Relaxed crystal structures

NaZr4Te8 (R-3m), relaxed in r2SCAN:
{"group": "R-3m", "cell": {"a": 8.07, "c": 23.264}, "sites": [["Na", "3a", 0, 0, 0], ["Zr", "3b", 0, 0, 0.5], ["Zr", "9d", 0.5, 0, 0.5], ["Te", "6c", 0, 0, 0.2423], ["Te", "18h", 0.1649, 0.8351, 0.5758]]}

InZr4Te8 (R-3m), relaxed in r2SCAN:
{"group": "R-3m", "cell": {"a": 8.053, "c": 23.926}, "sites": [["In", "3a", 0, 0, 0], ["Zr", "3b", 0, 0, 0.5], ["Zr", "9d", 0.5, 0, 0.5], ["Te", "6c", 0, 0, 0.2402], ["Te", "18h", 0.1656, 0.8344, 0.5742]]}

KZr12Te16 (P-1), relaxed in r2SCAN:
{"group": "P-1", "cell": {"a": 7.988, "b": 11.115, "c": 11.822, "alpha": 118.04, "beta": 109.76, "gamma": 89.99}, "sites": [["K", "1a", 0, 0, 0], ["Zr", "2i", 0.1197, 0.3655, 0.4924], ["Zr", "2i", 0.1886, 0.4917, 0.1265], ["Zr", "2i", 0.1952, 0.1284, 0.636], ["Zr", "2i", 0.3095, 0.8731, 0.3655], ["Zr", "2i", 0.3121, 0.5078, 0.8724], ["Zr", "2i", 0.377, 0.6353, 0.5079], ["Te", "2i", 0.0414, 0.6668, 0.3327], ["Te", "2i", 0.047, 0.0525, 0.3463], ["Te", "2i", 0.1527, 0.7074, 0.053], ["Te", "2i", 0.2292, 0.6551, 0.7082], ["Te", "2i", 0.2722, 0.3455, 0.293], ["Te", "2i", 0.3489, 0.2923, 0.9471], ["Te", "2i", 0.4522, 0.947, 0.6549], ["Te", "2i", 0.4586, 0.3342, 0.6663]]}

CuZr4Te8 (F-43m), relaxed in r2SCAN:
{"group": "F-43m", "cell": {"a": 11.653}, "sites": [["Cu", "4a", 0, 0, 0], ["Zr", "16e", 0.3791, 0.3791, 0.3791], ["Te", "16e", 0.1264, 0.1264, 0.1264], ["Te", "16e", 0.6276, 0.6276, 0.6276]]}

Cs2Zr3Te6 (C2/m), relaxed in r2SCAN:
{"group": "C2/m", "cell": {"a": 7.118, "b": 12.334, "c": 9.608, "beta": 104.43}, "sites": [["Cs", "4g", 0, 0.1661, 0], ["Zr", "2c", 0, 0, 0.5], ["Zr", "4h", 0, 0.3313, 0.5], ["Te", "4i", 0.2747, 0, 0.3144], ["Te", "8j", 0.2315, 0.1648, 0.6871]]}

LiZr4Te8 (C2/m), relaxed in r2SCAN:
{"group": "C2/m", "cell": {"a": 13.937, "b": 8.038, "c": 9.916, "beta": 134.51}, "sites": [["Li", "2a", 0, 0, 0], ["Zr", "4h", 0, 0.2554, 0.5], ["Zr", "4i", 0.2524, 0, 0.5012], ["Te", "4i", 0.0404, 0, 0.7464], ["Te", "4i", 0.4573, 0, 0.247], ["Te", "8j", 0.2087, 0.2518, 0.2489]]}

LiZr3Te6 (P-3m1), relaxed in r2SCAN:
{"group": "P-3m1", "cell": {"a": 4.026, "c": 21.01}, "sites": [["Li", "1a", 0, 0, 0], ["Zr", "1b", 0, 0, 0.5], ["Zr", "2c", 0, 0, 0.1723], ["Te", "2d", "1/3", "2/3", 0.0853], ["Te", "2d", "1/3", "2/3", 0.4163], ["Te", "2d", "1/3", "2/3", 0.7454]]}
